Relaxed structures: P42/nmc HfO2(001) on Fd-3m Ca2Ta2O7(100)

4 cells of HfO2(001) on 1 of Ca2Ta2O7(100), with [010] along [011]; the film is strained by +3.3% and +3.3% in the plane and −1.2% along its normal. The learned potential PET-MAD placed the film on the substrate, for up to three pairs of terminations. DFT then relaxed up to 6 Å on each side of the interface, with the rest of the substrate held and the rest of the film rigid, and the same atoms of each slab alone.

The interface (14 Ca, 28 Hf, 105 O and 14 Ta atoms), relaxed in r2SCAN+rVV10:
161
Lattice="7.3624 0 0 0 7.3624 0 0 0 51.84" pbc="T T F"
O 6.198 1.762 6.819
Ca 4.042 1.666 8.14
Ta 7.317 1.799 8.231
O 0.443 3.461 8.705
O 1.456 0.627 8.765
O 6.111 5.891 9.319
O 3.702 3.273 9.373
O 5.98 1.492 9.49
O 3.764 0.005 9.863
Ca 5.628 3.789 10.405
Ta 5.646 7.126 10.504
Ta 1.981 0.118 10.593
Ca 1.924 3.752 10.56
O 0.133 7.338 11.241
O 2.337 5.907 11.649
O 2.256 1.55 11.719
O 0.037 3.694 11.845
O 5.15 1.343 11.944
O 5.164 5.869 11.891
O 3.668 3.697 12.462
Ca 7.352 1.842 13.104
Ta 3.79 1.857 13.104
Ta 3.693 5.524 13.156
Ca 7.355 5.497 13.155
O 3.681 0 13.835
O 0 0 14.43
O 2.261 2.261 14.43
O 5.101 2.261 14.43
O 2.261 5.101 14.43
O 5.101 5.101 14.43
O 0 3.681 15.025
Ca 1.841 0 15.731
Ca 5.522 0 15.731
Ta 1.841 3.681 15.731
Ta 5.522 3.681 15.731
O 3.681 3.681 16.438
O 3.681 0 17.033
O 1.42 2.261 17.033
O 5.943 2.261 17.033
O 1.42 5.101 17.033
O 5.943 5.101 17.033
O 0 0 17.628
Ta 0 1.841 18.334
Ca 3.681 1.841 18.334
Ta 0 5.522 18.334
Ca 3.681 5.522 18.334
O 0 3.681 19.041
O 1.42 1.42 19.636
O 5.943 1.42 19.636
O 3.681 3.681 19.636
O 1.42 5.943 19.636
O 5.943 5.943 19.636
O 3.681 0 20.231
Ca 1.828 3.722 20.911
Ca 5.53 3.738 20.916
Ta 5.528 7.349 20.913
Ta 1.842 7.253 20.968
O 7.355 0.028 21.578
O 0 3.732 22.173
O 5.138 5.953 22.217
O 2.156 1.515 22.251
O 5.151 1.451 22.324
O 2.297 5.966 22.251
O 3.731 3.68 22.898
Ta 3.583 1.802 23.374
Ca 7.302 1.838 23.381
Ca 7.35 5.488 23.622
Ta 3.959 5.503 23.722
O 3.706 0.051 24.184
O 0.381 0.084 24.527
O 5.31 5.109 24.805
O 2.455 5.147 25.042
O 2.972 2.328 25.149
O 0.317 3.363 25.243
Ca 1.904 0.033 25.897
Ta 1.878 3.636 26.058
O 1.593 2.133 27.484
O 1.413 4.98 27.519
O 3.683 3.667 27.567
O 7.303 7.349 27.746
O 3.539 7.335 27.757
Hf 3.544 5.419 28.529
Hf 3.5 1.839 28.596
Hf 0.121 1.617 28.782
Hf 0.138 5.734 28.848
O 5.564 2.23 29.186
O 5.476 5.394 29.356
O 1.984 5.935 29.751
O 1.858 1.739 29.912
O 0.142 3.821 30.123
O 3.549 3.749 30.228
O 7.312 0.041 30.32
O 3.913 0.348 30.318
Hf 5.52 3.677 30.86
Hf 2.131 0.02 31.23
Hf 1.802 3.588 31.433
Hf 5.566 7.321 31.396
O 5.643 1.95 32.068
O 5.552 5.371 32.118
O 1.89 5.572 32.268
O 1.792 1.719 32.376
O 3.732 7.335 32.834
O 3.448 3.623 32.886
O 0.137 3.667 32.877
O 7.047 7.322 32.938
Hf 3.374 1.805 33.853
Hf 7.056 1.805 33.853
Hf 3.374 5.486 33.853
Hf 7.056 5.486 33.853
O 1.533 1.805 34.858
O 5.214 1.805 34.858
O 1.533 5.487 34.858
O 5.214 5.487 34.858
O 3.376 3.645 35.392
O 7.057 3.645 35.392
O 3.376 7.326 35.392
O 7.057 7.326 35.392
Hf 1.535 3.644 36.398
Hf 5.216 3.644 36.398
Hf 1.535 7.325 36.398
Hf 5.216 7.325 36.398
O 1.536 1.804 37.404
O 5.218 1.804 37.404
O 1.536 5.485 37.404
O 5.218 5.485 37.404
O 3.374 3.644 37.939
O 7.055 3.644 37.939
O 3.374 7.325 37.939
O 7.055 7.325 37.939
Hf 3.374 1.805 38.944
Hf 7.056 1.805 38.944
Hf 3.374 5.486 38.944
Hf 7.056 5.486 38.944
O 1.534 1.809 39.916
O 5.215 1.809 39.916
O 1.534 5.49 39.916
O 5.215 5.49 39.916
O 3.377 3.643 40.57
O 7.058 3.643 40.57
O 3.377 7.325 40.57
O 7.058 7.325 40.57
Hf 1.532 3.628 41.526
Hf 5.213 3.628 41.526
Hf 1.532 7.309 41.526
Hf 5.213 7.309 41.526
O 1.558 1.79 42.448
O 5.24 1.79 42.448
O 1.558 5.471 42.448
O 5.24 5.471 42.448
O 3.42 3.629 43.257
O 7.101 3.629 43.257
O 3.42 7.311 43.257
O 7.101 7.311 43.257
Hf 3.422 1.789 44.126
Hf 7.103 1.789 44.126
Hf 3.422 5.47 44.126
Hf 7.103 5.47 44.126
O 1.581 1.791 45.017
O 5.263 1.791 45.017
O 1.581 5.472 45.017
O 5.263 5.472 45.017

The strained slab of P42/nmc HfO2(001) alone (28 Hf and 56 O atoms), relaxed in r2SCAN+rVV10:
84
Lattice="7.3624 0 0 0 7.3624 0 0 0 30.72" pbc="T T F"
O 4.363 0.002 6.697
O 0.671 0.591 6.709
O 4.36 3.683 6.697
O 0.673 4.273 6.708
Hf 4.357 1.78 7.58
Hf 0.672 2.485 7.562
Hf 4.356 5.461 7.58
Hf 0.671 6.166 7.563
O 2.522 2.177 8.399
O 6.185 2.172 8.404
O 6.185 5.848 8.407
O 2.523 5.862 8.397
O 0.656 0.025 9.344
O 4.338 0.353 9.315
O 0.658 3.708 9.343
O 4.337 4.033 9.315
Hf 2.555 3.626 10.171
Hf 6.195 3.616 10.181
Hf 2.556 7.309 10.169
Hf 6.194 7.296 10.184
O 2.243 1.797 11.084
O 5.916 1.811 11.089
O 2.245 5.479 11.083
O 5.914 5.491 11.091
O 0.052 3.643 11.943
O 3.762 3.626 11.933
O 0.05 7.324 11.944
O 3.764 7.308 11.932
Hf 3.412 1.795 12.878
Hf 7.093 1.795 12.878
Hf 3.412 5.476 12.878
Hf 7.093 5.476 12.878
O 1.57 1.796 13.883
O 5.252 1.796 13.883
O 1.57 5.477 13.883
O 5.252 5.477 13.883
O 3.413 3.635 14.418
O 7.094 3.635 14.418
O 3.413 7.316 14.418
O 7.094 7.316 14.418
Hf 1.572 3.634 15.424
Hf 5.253 3.634 15.424
Hf 1.572 7.315 15.424
Hf 5.253 7.315 15.424
O 1.573 1.794 16.429
O 5.255 1.794 16.429
O 1.573 5.476 16.429
O 5.255 5.476 16.429
O 3.411 3.635 16.964
O 7.092 3.635 16.964
O 3.411 7.316 16.964
O 7.092 7.316 16.964
Hf 3.412 1.795 17.969
Hf 7.093 1.795 17.969
Hf 3.412 5.476 17.969
Hf 7.093 5.476 17.969
O 1.571 1.8 18.941
O 5.252 1.8 18.941
O 1.571 5.481 18.941
O 5.252 5.481 18.941
O 3.414 3.634 19.595
O 7.095 3.634 19.595
O 3.414 7.315 19.595
O 7.095 7.315 19.595
Hf 1.569 3.619 20.551
Hf 5.25 3.619 20.551
Hf 1.569 7.3 20.551
Hf 5.25 7.3 20.551
O 1.595 1.78 21.474
O 5.277 1.78 21.474
O 1.595 5.462 21.474
O 5.277 5.462 21.474
O 3.457 3.62 22.282
O 7.138 3.62 22.282
O 3.457 7.301 22.282
O 7.138 7.301 22.282
Hf 3.459 1.779 23.152
Hf 7.14 1.779 23.152
Hf 3.459 5.46 23.152
Hf 7.14 5.46 23.152
O 1.618 1.781 24.043
O 5.3 1.781 24.043
O 1.618 5.463 24.043
O 5.3 5.463 24.043
